Relaxed crystal structures

Cs2ZnO2 (I4/mmm), relaxed in r2SCAN:
{"group": "I4/mmm", "cell": {"a": 4.405, "c": 13.823}, "sites": [["Cs", "4e", 0, 0, 0.3394], ["Zn", "2a", 0, 0, 0], ["O", "4e", 0, 0, 0.1258]]}

Ba2ZnO3 (Immm), relaxed in r2SCAN:
{"group": "Immm", "cell": {"a": 3.727, "b": 4.287, "c": 13.199}, "sites": [["Ba", "4i", 0, 0, 0.353], ["Zn", "2a", 0, 0, 0], ["O", "4i", 0, 0, 0.1479], ["O", "2d", 0, 0.5, 0]]}

ZnAc2O4 (Cmce), relaxed in r2SCAN:
{"group": "Cmce", "cell": {"a": 5.584, "b": 13.284, "c": 5.652}, "sites": [["Ac", "8f", 0, 0.3633, 0.0085], ["Zn", "4a", 0, 0, 0], ["O", "8e", 0.25, 0.0072, 0.25], ["O", "8f", 0, 0.1781, -0.0366]]}

ZnAc2O4 (I4/mmm), relaxed in r2SCAN:
{"group": "I4/mmm", "cell": {"a": 4.155, "c": 13.025}, "sites": [["Ac", "4e", 0, 0, 0.3528], ["Zn", "2a", 0, 0, 0], ["O", "4c", 0, 0.5, 0], ["O", "4d", 0, 0.5, 0.25]]}

Rb2Zn2O3 (P21/c), relaxed in r2SCAN:
{"group": "P2_1/c", "cell": {"a": 5.897, "b": 6.185, "c": 6.607, "beta": 113.5}, "sites": [["Rb", "4e", 0.1866, 0.1203, 0.4219], ["Zn", "4e", 0.3343, 0.6087, 0.5759], ["O", "2a", 0, 0, 0], ["O", "4e", 0.4101, 0.6471, 0.3036]]}
